Relaxed structures: Fm-3m ZrB12(100) on R-3 SbI3(0001)

5 cells of ZrB12(100) on 3 of SbI3(0001), with [001] along [1-210]; the film is strained by +4.5% and +0.6% in the plane and −1.0% along its normal. The learned potential PET-MAD placed the film on the substrate, for up to three pairs of terminations. DFT then relaxed up to 6 Å on each side of the interface, with the rest of the substrate held and the rest of the film rigid, and the same atoms of each slab alone.

The interface (180 B, 54 I, 18 Sb and 15 Zr atoms), relaxed in r2SCAN+rVV10:
267
Lattice="7.4315 0 0 -3.7157 19.3075 0 0 0 43.2" pbc="T T F"
I 1.218 2.159 6.661
I 4.981 4.308 6.66
I 1.245 6.409 6.661
I 4.934 8.595 6.661
I 1.265 10.744 6.66
I -2.471 12.845 6.661
I 1.218 15.03 6.661
I -2.451 17.18 6.66
I 1.244 19.281 6.661
Sb 0.005 0.001 8.442
Sb 0.004 4.295 8.403
Sb 3.721 6.437 8.442
Sb 3.72 10.731 8.403
Sb 0.006 12.873 8.442
Sb 0.004 17.166 8.403
I 6.226 2.13 10.187
I 2.479 4.321 10.185
I 6.17 6.42 10.191
I 2.51 8.566 10.187
I -1.236 10.757 10.185
I 2.454 12.856 10.191
I -1.205 15.002 10.187
I 2.479 17.193 10.185
I -1.262 19.291 10.191
I 4.919 0.023 13.526
I 1.276 2.164 13.526
I 4.952 4.249 13.526
I 1.203 6.458 13.526
I 4.991 8.6 13.526
I 1.237 10.685 13.526
I 4.919 12.894 13.526
I 1.276 15.036 13.526
I -2.479 17.12 13.526
Sb 3.716 2.145 15.269
Sb 0 4.291 15.33
Sb 0 8.581 15.269
Sb 3.716 10.726 15.33
Sb 3.716 15.017 15.269
Sb 0 17.162 15.33
I 6.195 2.187 17.073
I 2.44 4.271 17.073
I -1.203 6.413 17.073
I 2.479 8.623 17.073
I -1.276 10.707 17.073
I 2.512 12.849 17.073
I -1.237 15.059 17.073
I 2.44 17.143 17.073
I -1.203 19.285 17.073
I 1.071 15.352 20.151
I 1.424 2.081 20.328
I 1.259 10.649 20.276
I 5.139 4.42 20.431
I 5.166 0.059 20.466
I 5.126 8.486 20.533
I -2.434 17.16 20.523
I 1.57 6.322 20.603
I 4.454 12.834 20.662
Sb 0.282 13.159 21.966
Sb -3.396 19.302 22.087
Sb 3.965 6.413 22.194
Sb 3.97 2.087 22.263
Sb 0.309 8.777 22.289
Sb 2.914 14.438 22.289
I 6.387 2.377 23.753
I -0.775 10.904 23.828
I 2.74 8.723 24.041
I -0.927 19.29 23.971
I -0.735 14.914 24.109
I -0.906 6.604 24.225
I 2.699 4.12 24.291
I 2.769 17.55 24.355
I 3.189 12.875 24.937
B -1.669 16.998 26.987
B 0.063 17.006 26.995
B 0.143 1.7 27.09
B 5.679 1.694 27.096
B 0.125 4.115 27.065
B 5.691 4.122 27.068
B -1.781 9.601 27.088
B 0.17 9.608 27.091
B -1.799 11.72 27.126
B 0.189 11.699 27.106
B 4.375 12.945 27.102
B -2.998 16.003 27.228
B 1.389 16.004 27.232
B 1.391 0.556 27.285
B 4.426 0.554 27.289
Zr 2.912 3.056 27.305
B 1.382 5.24 27.261
B 4.438 5.245 27.265
Zr -0.814 6.723 27.332
B 1.37 8.389 27.262
B 4.45 8.387 27.265
B 1.391 12.923 27.269
Zr -0.799 14.498 27.32
Zr 2.904 18.347 27.265
Zr 2.91 10.693 27.36
B 2.909 5.383 28.036
B 1.561 6.814 28.025
B 4.256 6.816 28.032
B 2.91 8.276 28.016
B 2.914 15.96 27.968
B 2.91 0.577 28.064
B 2.92 13.066 28.131
B 1.588 14.464 28.063
B 4.227 14.454 28.055
B -2.088 18.385 28.153
B 0.474 18.387 28.161
B 0.452 2.924 28.349
B 5.368 2.922 28.346
B 6.629 1.629 28.506
B -0.807 4.218 28.485
B -0.806 9.335 28.479
B -2.046 10.654 28.461
B 0.438 10.651 28.466
B -0.801 11.949 28.484
B -0.808 17.175 28.465
B 2.911 1.641 29.416
B 2.911 4.271 29.429
B 2.912 9.317 29.431
B -2.098 14.511 29.443
B 0.484 14.521 29.45
B 2.91 17.073 29.367
B 1.685 2.941 29.484
B 4.137 2.943 29.484
B -0.804 5.516 29.538
B 0.5 6.779 29.453
B 5.323 6.778 29.456
B -0.805 8.028 29.517
B 1.704 10.645 29.535
B 4.124 10.648 29.531
B 2.917 11.973 29.476
B -0.806 13.251 29.513
B -0.806 15.834 29.548
B -3.253 18.356 29.45
B 1.641 18.356 29.455
B 6.626 0.346 29.567
B 0.522 0.318 30.727
B 5.301 0.319 30.729
B 1.689 1.583 30.701
B 4.139 1.585 30.7
Zr 6.628 2.978 30.735
B 1.674 4.261 30.714
B 4.148 4.262 30.712
B 0.51 5.502 30.727
B 5.317 5.502 30.728
B 0.508 8.048 30.72
B 5.316 8.048 30.723
B 1.691 9.28 30.719
B 4.136 9.281 30.717
B 1.664 11.98 30.734
B 4.164 11.978 30.737
B -2.099 13.22 30.725
B 0.496 13.223 30.721
B -2.132 15.778 30.727
B 0.52 15.783 30.727
B 1.696 17.018 30.684
B 4.13 17.02 30.686
Zr 2.911 6.734 30.804
Zr -0.797 10.724 30.774
Zr 2.917 14.413 30.815
Zr -0.8 18.377 30.83
B 6.63 0.356 31.979
B 2.913 1.605 31.975
B 1.663 2.912 31.964
B 4.163 2.912 31.961
B 2.914 4.217 31.979
B -0.803 5.466 31.975
B 0.448 6.774 31.961
B 5.378 6.773 31.964
B -0.801 8.079 31.979
B 2.913 9.328 31.975
B 1.663 10.634 31.964
B 4.163 10.635 31.961
B 2.914 11.94 31.979
B -0.803 13.189 31.975
B -2.053 14.496 31.964
B 0.448 14.497 31.961
B -0.801 15.802 31.979
B 2.913 17.051 31.975
B -3.268 18.358 31.961
B 1.663 18.358 31.964
B 2.915 0.366 33.157
B 6.63 1.595 33.159
B 0.436 2.91 33.178
B 5.395 2.912 33.173
B -0.801 4.227 33.157
B 2.914 5.457 33.159
B 1.679 6.773 33.173
B 4.152 6.772 33.178
B 2.915 8.089 33.157
B -0.801 9.318 33.159
B -2.037 10.634 33.173
B 0.436 10.634 33.178
B -0.801 11.95 33.157
B 2.914 13.18 33.159
B 1.679 14.496 33.173
B 4.152 14.495 33.178
B 2.915 15.812 33.157
B -0.801 17.041 33.159
B -2.037 18.358 33.173
B 0.436 18.357 33.178
Zr 2.915 2.91 34.166
Zr -0.801 6.772 34.166
Zr 2.915 10.633 34.166
Zr -0.801 14.495 34.166
Zr 2.915 18.356 34.166
B 1.68 0.378 34.433
B 4.148 0.38 34.433
B 0.434 1.581 34.431
B 5.393 1.584 34.431
B 0.432 4.241 34.433
B 5.396 4.239 34.433
B 1.677 5.445 34.431
B 4.15 5.442 34.431
B 1.68 8.101 34.433
B 4.148 8.103 34.433
B 0.434 9.304 34.431
B 5.393 9.307 34.431
B -2.035 11.962 34.433
B 0.432 11.964 34.433
B 1.677 13.168 34.431
B 4.15 13.165 34.431
B 1.68 15.824 34.433
B 4.148 15.826 34.433
B -2.039 17.03 34.431
B 0.434 17.027 34.431
B 0.647 2.913 35.603
B 5.181 2.913 35.61
B 1.465 6.774 35.61
B 4.363 6.774 35.603
B 0.647 10.636 35.603
B 5.181 10.636 35.61
B 1.465 14.497 35.61
B 4.363 14.498 35.603
B -2.251 18.359 35.61
B 0.647 18.359 35.603
B 2.915 0.032 35.852
B 6.63 1.935 35.851
B 6.631 3.893 35.852
B 2.914 5.797 35.851
B 2.915 7.755 35.852
B -0.802 9.658 35.851
B -0.801 11.616 35.852
B 2.914 13.52 35.851
B 2.915 15.478 35.852
B -0.802 17.381 35.851
B 6.63 0.489 36.619
B 2.915 1.475 36.631
B 2.082 2.909 36.563
B 3.745 2.912 36.568
B 2.914 4.35 36.619
B -0.8 5.336 36.631
B 0.029 6.774 36.568
B 5.798 6.77 36.563
B -0.802 8.212 36.619
B 2.915 9.198 36.631
B 2.082 10.632 36.563
B 3.745 10.635 36.568
B 2.914 12.073 36.619
B -0.801 13.059 36.631
B -1.634 14.493 36.563
B 0.029 14.497 36.568
B -0.802 15.935 36.619
B 2.915 16.921 36.631
B 2.082 18.355 36.563
B 3.745 18.358 36.568

The strained slab of Fm-3m ZrB12(100) alone (180 B and 15 Zr atoms), relaxed in r2SCAN+rVV10:
195
Lattice="7.4315 0 0 -3.7157 19.3075 0 0 0 23.04" pbc="T T F"
B 0.166 4.212 6.743
B 5.721 4.211 6.742
B -1.654 17.024 6.684
B 0.111 17.024 6.684
B 0.161 1.62 6.78
B 5.727 1.621 6.779
B -1.748 9.597 6.78
B 0.204 9.6 6.779
B -1.765 11.718 6.77
B 0.223 11.717 6.768
B -2.969 16.021 6.934
B 1.425 16.02 6.934
B 1.434 0.528 6.995
B 4.455 0.528 6.994
B 1.429 5.282 6.973
B 4.461 5.283 6.973
B 1.394 8.396 7
B 4.491 8.395 6.997
B 1.407 12.925 6.99
B 4.483 12.926 6.994
Zr 2.945 3.053 7.072
Zr -0.771 6.688 7.112
Zr 2.946 10.686 7.096
Zr -0.772 14.564 7.114
Zr 2.946 18.413 7.077
B 2.944 8.273 7.739
B 2.944 15.96 7.695
B 2.944 0.569 7.788
B 2.945 5.412 7.773
B 1.614 6.835 7.774
B 4.275 6.836 7.774
B 2.944 13.08 7.774
B 1.621 14.481 7.778
B 4.266 14.482 7.78
B -2.04 18.382 7.894
B 0.498 18.382 7.892
B 0.482 2.937 7.996
B 5.407 2.937 7.997
B -2.017 10.662 8.148
B 0.475 10.664 8.147
B -0.771 11.982 8.146
B 6.659 1.64 8.203
B -0.772 4.256 8.154
B -0.77 9.338 8.176
B -0.771 17.155 8.157
B 2.945 1.673 9.11
B 2.944 9.347 9.133
B 2.945 17.041 9.103
B 1.701 2.96 9.18
B 4.188 2.962 9.18
B 2.944 4.297 9.151
B -0.771 5.531 9.249
B 0.538 6.793 9.191
B 5.352 6.792 9.191
B -0.771 8.052 9.242
B 1.726 10.665 9.237
B 4.163 10.664 9.238
B 2.945 11.991 9.16
B -0.771 13.261 9.227
B -2.071 14.531 9.185
B 0.528 14.532 9.183
B -3.227 18.353 9.173
B 1.683 18.353 9.174
B 6.66 0.35 9.278
B -0.771 15.83 9.254
B 0.558 0.323 10.443
B 5.329 0.321 10.444
B 1.728 1.597 10.409
B 4.162 1.597 10.408
Zr 6.664 3.088 10.421
B 1.696 4.262 10.432
B 4.191 4.264 10.432
B 0.544 8.065 10.445
B 5.345 8.065 10.447
B 1.731 9.302 10.433
B 4.159 9.3 10.433
Zr -0.771 10.812 10.435
B 1.715 12.001 10.444
B 4.173 12.001 10.444
B -2.067 13.228 10.443
B 0.525 13.228 10.442
B -3.271 17.023 10.414
B 1.731 17.023 10.413
B 0.526 5.496 10.452
B 5.364 5.497 10.453
Zr 2.943 6.636 10.527
Zr 2.948 14.486 10.548
B -2.081 15.804 10.456
B 0.539 15.803 10.454
Zr -0.77 18.282 10.55
B 6.662 0.366 11.701
B 2.945 1.615 11.697
B 1.695 2.922 11.686
B 4.195 2.922 11.684
B 2.946 4.228 11.701
B -0.771 5.477 11.697
B 0.479 6.784 11.684
B 5.41 6.783 11.686
B -0.769 8.089 11.701
B 2.945 9.338 11.697
B 1.694 10.645 11.686
B 4.195 10.645 11.684
B 2.946 11.951 11.701
B -0.771 13.2 11.697
B -2.021 14.506 11.686
B 0.479 14.507 11.684
B -0.769 15.812 11.701
B 2.945 17.061 11.697
B -3.236 18.368 11.684
B 1.694 18.368 11.686
B 2.947 0.376 12.879
B 6.662 1.606 12.881
B 0.467 2.921 12.901
B 5.426 2.922 12.896
B -0.769 4.238 12.879
B 2.946 5.467 12.881
B 1.711 6.783 12.896
B 4.183 6.782 12.901
B 2.947 8.099 12.879
B -0.77 9.329 12.881
B -2.005 10.645 12.896
B 0.467 10.644 12.901
B -0.769 11.961 12.879
B 2.946 13.19 12.881
B 1.711 14.507 12.896
B 4.183 14.505 12.901
B 2.947 15.822 12.879
B -0.77 17.052 12.881
B -2.005 18.368 12.896
B 0.467 18.367 12.901
Zr 2.947 2.921 13.889
Zr -0.769 6.782 13.889
Zr 2.947 10.643 13.889
Zr -0.769 14.505 13.889
Zr 2.947 18.366 13.889
B 1.712 0.388 14.155
B 4.179 0.39 14.155
B 0.466 1.591 14.154
B 5.425 1.594 14.153
B 5.428 4.25 14.155
B 0.464 4.252 14.155
B 1.709 5.456 14.153
B 4.181 5.453 14.154
B 1.712 8.111 14.155
B 4.18 8.113 14.155
B 0.466 9.314 14.154
B 5.425 9.317 14.153
B -2.004 11.973 14.155
B 0.464 11.975 14.155
B 1.709 13.179 14.153
B 4.181 13.176 14.154
B 1.712 15.834 14.155
B 4.179 15.836 14.155
B -2.007 17.04 14.153
B 0.466 17.037 14.154
B 0.679 2.923 15.325
B 5.213 2.923 15.332
B 1.497 6.785 15.332
B 4.394 6.785 15.325
B 0.679 10.646 15.325
B 5.213 10.646 15.332
B 1.497 14.508 15.332
B 4.394 14.508 15.325
B -2.219 18.369 15.332
B 0.679 18.369 15.325
B 2.947 0.042 15.574
B 6.661 1.946 15.574
B 6.662 3.904 15.574
B 2.946 5.807 15.574
B 2.947 7.765 15.574
B -0.77 9.669 15.574
B -0.769 11.627 15.574
B 2.946 13.53 15.574
B 2.947 15.488 15.574
B -0.77 17.392 15.574
B 6.662 0.499 16.341
B 2.114 2.919 16.285
B 3.776 2.922 16.29
B 2.946 4.361 16.341
B 0.061 6.784 16.29
B 5.829 6.781 16.285
B -0.77 8.222 16.341
B 2.114 10.642 16.285
B 3.776 10.645 16.29
B 2.946 12.084 16.341
B -1.602 14.504 16.285
B 0.061 14.507 16.29
B -0.77 15.945 16.341
B 2.114 18.365 16.285
B 3.776 18.368 16.29
B 2.947 1.485 16.353
B -0.769 5.347 16.353
B 2.947 9.208 16.353
B -0.769 13.07 16.353
B 2.947 16.931 16.353

The interface (180 B, 54 I, 18 Sb and 15 Zr atoms), relaxed in r2SCAN+rVV10:
267
Lattice="7.4315 0 0 -3.7157 19.3075 0 0 0 43.2" pbc="T T F"
I 1.218 2.159 6.77
I 4.981 4.308 6.769
I 1.245 6.409 6.77
I 4.934 8.595 6.77
I 1.265 10.744 6.769
I -2.471 12.845 6.77
I 1.218 15.03 6.77
I -2.451 17.18 6.769
I 1.244 19.281 6.77
Sb 0.004 4.295 8.512
Sb 3.72 10.731 8.512
Sb 0.004 17.166 8.512
Sb 0.005 0.001 8.551
Sb 3.721 6.437 8.551
Sb 0.006 12.873 8.551
I 6.226 2.13 10.296
I 2.479 4.321 10.294
I 6.17 6.42 10.3
I 2.51 8.566 10.296
I -1.236 10.757 10.294
I 2.454 12.856 10.3
I -1.205 15.002 10.296
I 2.479 17.193 10.294
I -1.262 19.291 10.3
I 4.919 0.023 13.635
I 1.276 2.164 13.635
I 4.952 4.249 13.635
I 1.203 6.458 13.635
I 4.991 8.6 13.635
I 1.237 10.685 13.635
I 4.919 12.894 13.635
I 1.276 15.036 13.635
I -2.479 17.12 13.635
Sb 3.716 2.145 15.378
Sb 0 4.291 15.438
Sb 0 8.581 15.378
Sb 3.716 10.726 15.438
Sb 3.716 15.017 15.378
Sb 0 17.162 15.438
I 6.195 2.187 17.181
I 2.44 4.271 17.181
I -1.203 6.413 17.181
I 2.479 8.623 17.181
I -1.276 10.707 17.181
I 2.512 12.849 17.181
I -1.237 15.059 17.181
I 2.44 17.143 17.181
I -1.203 19.285 17.181
I 1.364 6.441 20.448
I 5.092 0.008 20.501
I 1.351 2.092 20.477
I 5.036 4.291 20.453
I 5.062 8.536 20.493
I 1.237 10.751 20.496
I 4.921 12.858 20.532
I 1.18 14.989 20.523
I -2.477 17.126 20.506
Sb 3.796 2.143 22.242
Sb 3.802 6.412 22.197
Sb 0.03 12.852 22.249
Sb 0.094 8.543 22.298
Sb 3.742 15.003 22.275
Sb -3.634 19.304 22.293
I 2.472 4.266 23.929
I 2.639 8.604 23.931
I -1.051 19.275 23.944
I 6.251 2.086 24.099
I -1.182 6.444 24.067
I -1.04 10.622 24.102
I 2.408 12.947 24.086
I -1.335 14.906 24.084
I 2.666 17.2 24.125
B -0.022 0.197 27.014
B 1.648 0.195 26.955
B 0.814 1.615 26.989
B 4.522 2.643 26.971
B 3.681 4.061 26.956
B 5.351 4.064 27.002
B 4.515 5.482 26.98
B 0.811 6.509 26.985
B -0.027 7.925 27.001
B 1.643 7.928 26.971
B 0.802 9.345 26.985
B 4.512 10.369 26.983
B -2.079 11.788 27.001
B 3.68 11.787 26.973
B 4.513 13.206 26.982
B 0.799 14.228 26.981
B -0.037 15.647 26.966
B 1.634 15.647 27.01
B 0.79 17.065 26.981
B -2.905 18.085 26.976
B 4.524 1.185 27.741
B 0.806 3.078 27.744
B 0.809 5.047 27.742
B 4.519 6.94 27.744
B 4.523 8.906 27.74
B 0.802 10.804 27.747
B 0.804 12.769 27.746
B 4.518 14.664 27.746
B -2.91 16.628 27.744
B 0.805 18.528 27.739
B 3.073 0.205 27.952
B 5.97 0.202 27.964
B -0.64 4.063 27.959
B 2.257 4.064 27.952
B -1.463 7.922 27.962
B 3.072 7.926 27.955
B -0.644 11.785 27.968
B 2.251 11.788 27.959
B -1.463 15.643 27.96
B 3.073 15.649 27.967
B 3.273 1.518 29.144
B 2.06 2.747 29.143
B 2.058 5.378 29.148
B 3.27 6.61 29.148
B 3.273 9.242 29.146
B 2.058 10.47 29.146
B -1.66 16.964 29.148
B -0.446 18.195 29.146
B 5.771 1.518 29.155
B -0.448 2.75 29.154
B -0.442 5.38 29.15
B 5.774 6.607 29.151
B -1.66 9.239 29.153
B -0.446 10.469 29.155
B -0.441 13.105 29.151
B 2.059 13.1 29.155
B -1.657 14.331 29.15
B 3.272 14.33 29.154
B 3.272 16.966 29.153
B 2.057 18.192 29.151
Zr 0.801 0.199 29.453
Zr 4.529 4.063 29.451
Zr 0.803 7.918 29.454
Zr 4.522 11.786 29.454
Zr 0.809 15.646 29.454
B 3.309 0.201 30.434
B 5.734 0.202 30.434
B 4.52 1.543 30.393
B 0.809 2.72 30.389
B -0.405 4.062 30.436
B 2.02 4.063 30.433
B 0.807 5.404 30.393
B 4.523 6.582 30.39
B 3.309 7.923 30.434
B 5.734 7.924 30.435
B 4.52 9.265 30.394
B 0.808 10.443 30.392
B -0.406 11.785 30.436
B 2.019 11.785 30.436
B 0.806 13.126 30.395
B 4.525 14.306 30.393
B -1.696 15.649 30.435
B 3.31 15.647 30.436
B -2.909 16.989 30.394
B 0.806 18.167 30.39
B 2.06 0.202 31.607
B 6.985 0.2 31.604
B 0.808 1.502 31.588
B 4.521 2.762 31.592
B 3.269 4.061 31.604
B 5.776 4.064 31.607
B 4.524 5.363 31.588
B 0.806 6.623 31.592
B -0.446 7.923 31.604
B 2.06 7.925 31.607
B 0.808 9.225 31.588
B 4.521 10.485 31.592
B -1.656 11.787 31.607
B 3.269 11.784 31.604
B 4.524 13.086 31.588
B 0.806 14.346 31.592
B -0.446 15.646 31.604
B 2.06 15.648 31.607
B 0.808 16.948 31.588
B -2.91 18.208 31.592
B 2.078 1.515 32.838
B 6.967 1.513 32.838
B 3.25 2.754 32.841
B 5.796 2.754 32.839
B 3.251 5.374 32.838
B 5.794 5.377 32.838
B -0.466 6.616 32.841
B 2.08 6.616 32.839
B -0.465 9.236 32.838
B 2.078 9.238 32.838
B -1.635 10.477 32.839
B 3.25 10.477 32.841
B -1.638 13.1 32.838
B 3.251 13.097 32.838
B -0.466 14.339 32.841
B 2.08 14.339 32.839
B -0.465 16.959 32.838
B 2.078 16.961 32.838
B -1.635 18.2 32.839
B 3.25 18.2 32.841
Zr 4.526 0.208 32.932
Zr 0.81 4.069 32.932
Zr 4.526 7.931 32.932
Zr 0.81 11.792 32.932
Zr -2.906 15.654 32.932
B 2.077 0.204 34.065
B 6.968 0.204 34.065
B 0.806 1.507 34.078
B 4.522 2.759 34.08
B 3.253 4.065 34.065
B 5.793 4.066 34.065
B 4.522 5.369 34.078
B 0.807 6.621 34.08
B -0.463 7.927 34.065
B 2.077 7.927 34.065
B 0.806 9.23 34.078
B 4.522 10.482 34.08
B -1.639 11.789 34.065
B 3.253 11.788 34.065
B 4.522 13.092 34.078
B 0.807 14.344 34.08
B -0.463 15.65 34.065
B 2.077 15.65 34.065
B 0.806 16.953 34.078
B -2.909 18.205 34.08
B 3.251 0.203 35.34
B 5.8 0.201 35.343
B 4.524 1.548 35.331
B 0.807 2.722 35.322
B -0.465 4.064 35.34
B 2.084 4.063 35.343
B 0.808 5.409 35.331
B 4.523 6.584 35.322
B 3.251 7.926 35.34
B 5.8 7.924 35.343
B 4.524 9.271 35.331
B 0.807 10.445 35.322
B -0.465 11.787 35.34
B 2.084 11.786 35.343
B 0.808 13.132 35.331
B 4.523 14.307 35.322
B -1.632 15.648 35.343
B 3.251 15.649 35.34
B -2.908 16.994 35.331
B 0.807 18.168 35.322
Zr 0.808 0.208 36.178
Zr 4.524 4.069 36.178
Zr 0.808 7.931 36.178
Zr 4.524 11.792 36.178
Zr 0.808 15.654 36.178
B 3.215 1.554 36.422
B 5.832 1.552 36.424
B -0.49 2.717 36.429
B 2.105 2.714 36.426
B -0.501 5.415 36.422
B 2.116 5.414 36.424
B 3.226 6.579 36.429
B 5.821 6.576 36.426
B -1.599 9.275 36.424
B 3.215 9.277 36.422
B -0.49 10.44 36.429
B 2.105 10.437 36.426
B -0.501 13.138 36.422
B 2.117 13.137 36.424
B -1.61 14.299 36.426
B 3.226 14.302 36.429
B -1.599 16.998 36.424
B 3.215 17 36.422
B -0.49 18.163 36.429
B 2.105 18.16 36.426

The strained slab of Fm-3m ZrB12(100) alone (180 B and 15 Zr atoms), relaxed in r2SCAN+rVV10:
195
Lattice="7.4315 0 0 -3.7157 19.3075 0 0 0 23.04" pbc="T T F"
B -0.018 0.2 6.818
B 1.65 0.201 6.813
B 0.815 1.616 6.823
B 4.535 2.646 6.822
B 3.698 4.061 6.818
B 5.366 4.062 6.813
B 4.53 5.477 6.823
B 0.819 6.508 6.822
B -0.018 7.923 6.818
B 1.65 7.923 6.813
B 0.815 9.339 6.823
B 4.535 10.369 6.822
B -2.066 11.785 6.813
B 3.698 11.784 6.818
B 4.53 13.2 6.823
B 0.819 14.231 6.822
B -0.018 15.646 6.818
B 1.65 15.647 6.813
B 0.815 17.062 6.823
B -2.897 18.092 6.822
B 4.533 1.186 7.58
B 0.814 3.077 7.58
B 0.817 5.047 7.58
B 4.529 6.938 7.58
B 4.533 8.909 7.58
B 0.814 10.8 7.58
B 0.817 12.77 7.58
B 4.529 14.661 7.58
B -2.899 16.632 7.58
B 0.814 18.523 7.58
B 3.084 0.202 7.789
B 5.978 0.2 7.792
B -0.631 4.063 7.789
B 2.263 4.061 7.792
B -1.453 7.923 7.792
B 3.084 7.925 7.789
B -0.631 11.786 7.789
B 2.263 11.784 7.792
B -1.453 15.646 7.792
B 3.084 15.648 7.789
B 3.28 1.515 8.983
B 5.781 1.516 8.986
B -0.438 2.749 8.985
B 2.066 2.745 8.982
B -0.436 5.377 8.983
B 2.065 5.377 8.986
B 3.278 6.61 8.985
B 5.781 6.606 8.982
B -1.651 9.239 8.986
B 3.28 9.239 8.983
B -0.438 10.472 8.985
B 2.066 10.468 8.982
B -0.436 13.1 8.983
B 2.065 13.1 8.986
B -1.65 14.33 8.982
B 3.278 14.333 8.985
B -1.651 16.962 8.986
B 3.28 16.962 8.983
B -0.438 18.195 8.985
B 2.066 18.191 8.982
Zr 0.815 0.198 9.291
Zr 4.53 4.06 9.291
Zr 0.815 7.921 9.291
Zr 4.53 11.783 9.291
Zr 0.815 15.644 9.291
B 4.529 1.542 10.228
B 0.816 2.72 10.226
B 0.813 5.403 10.228
B 4.531 6.581 10.226
B 4.529 9.264 10.228
B 0.816 10.443 10.226
B 0.814 13.126 10.228
B 4.531 14.304 10.226
B -2.902 16.988 10.228
B 0.816 18.166 10.226
B 3.318 0.2 10.272
B 5.743 0.2 10.269
B -0.398 4.061 10.272
B 2.027 4.062 10.269
B 3.318 7.923 10.272
B 5.743 7.923 10.269
B -0.398 11.784 10.272
B 2.027 11.785 10.269
B -1.688 15.646 10.269
B 3.318 15.646 10.272
B 2.067 0.201 11.443
B 6.993 0.199 11.439
B 0.815 1.5 11.423
B 4.529 2.76 11.427
B 3.277 4.06 11.439
B 5.783 4.063 11.443
B 4.531 5.362 11.423
B 0.813 6.622 11.427
B -0.439 7.922 11.439
B 2.067 7.924 11.443
B 0.815 9.223 11.423
B 4.529 10.483 11.427
B -1.648 11.786 11.443
B 3.277 11.783 11.439
B 4.531 13.085 11.423
B 0.813 14.345 11.427
B -0.439 15.645 11.439
B 2.067 15.647 11.443
B 0.815 16.946 11.423
B -2.902 18.206 11.427
B 2.086 1.514 12.674
B 6.974 1.512 12.673
B 3.257 2.753 12.676
B 5.804 2.753 12.674
B 3.258 5.373 12.673
B 5.801 5.375 12.674
B -0.459 6.614 12.676
B 2.088 6.614 12.674
B -0.457 9.235 12.673
B 2.086 9.237 12.674
B -1.628 10.476 12.674
B 3.257 10.476 12.676
B -1.63 13.098 12.674
B 3.258 13.096 12.673
B -0.459 14.338 12.676
B 2.088 14.337 12.674
B -0.457 16.958 12.673
B 2.086 16.96 12.674
B -1.628 18.199 12.674
B 3.257 18.199 12.676
Zr 4.533 0.206 12.768
Zr 0.818 4.068 12.768
Zr 4.533 7.929 12.768
Zr 0.818 11.791 12.768
Zr -2.898 15.652 12.768
B 2.084 0.203 13.9
B 6.976 0.203 13.901
B 0.814 1.506 13.913
B 4.53 2.758 13.916
B 3.26 4.064 13.901
B 5.8 4.065 13.9
B 4.529 5.368 13.913
B 0.814 6.62 13.916
B -0.456 7.926 13.901
B 2.084 7.926 13.9
B 0.813 9.229 13.913
B 4.53 10.481 13.916
B -1.631 11.788 13.9
B 3.26 11.787 13.901
B 4.529 13.091 13.913
B 0.814 14.342 13.916
B -0.456 15.649 13.901
B 2.084 15.649 13.9
B 0.813 16.952 13.913
B -2.902 18.204 13.916
B 3.258 0.202 15.175
B 5.807 0.2 15.178
B 4.532 1.546 15.166
B 0.815 2.721 15.157
B -0.458 4.063 15.175
B 2.091 4.062 15.178
B 0.816 5.408 15.166
B 4.53 6.583 15.157
B 3.258 7.925 15.175
B 5.807 7.923 15.178
B 4.532 9.269 15.166
B 0.815 10.444 15.157
B -0.458 11.786 15.175
B 2.091 11.785 15.178
B 0.816 13.131 15.166
B 4.53 14.306 15.157
B -1.624 15.646 15.178
B 3.258 15.648 15.175
B -2.9 16.992 15.166
B 0.815 18.167 15.157
Zr 0.816 0.207 16.013
Zr 4.532 4.068 16.013
Zr 0.816 7.93 16.013
Zr 4.531 11.791 16.013
Zr 0.816 15.653 16.013
B 3.222 1.552 16.258
B 5.84 1.551 16.26
B -0.483 2.716 16.264
B 2.113 2.713 16.261
B -0.493 5.414 16.258
B 2.124 5.413 16.26
B 3.233 6.577 16.264
B 5.829 6.574 16.261
B -1.592 9.274 16.26
B 3.222 9.275 16.258
B -0.483 10.439 16.264
B 2.113 10.436 16.261
B -0.493 13.137 16.258
B 2.124 13.136 16.26
B -1.603 14.297 16.261
B 3.233 14.3 16.264
B -1.592 16.997 16.26
B 3.222 16.998 16.258
B -0.483 18.162 16.264
B 2.113 18.159 16.261
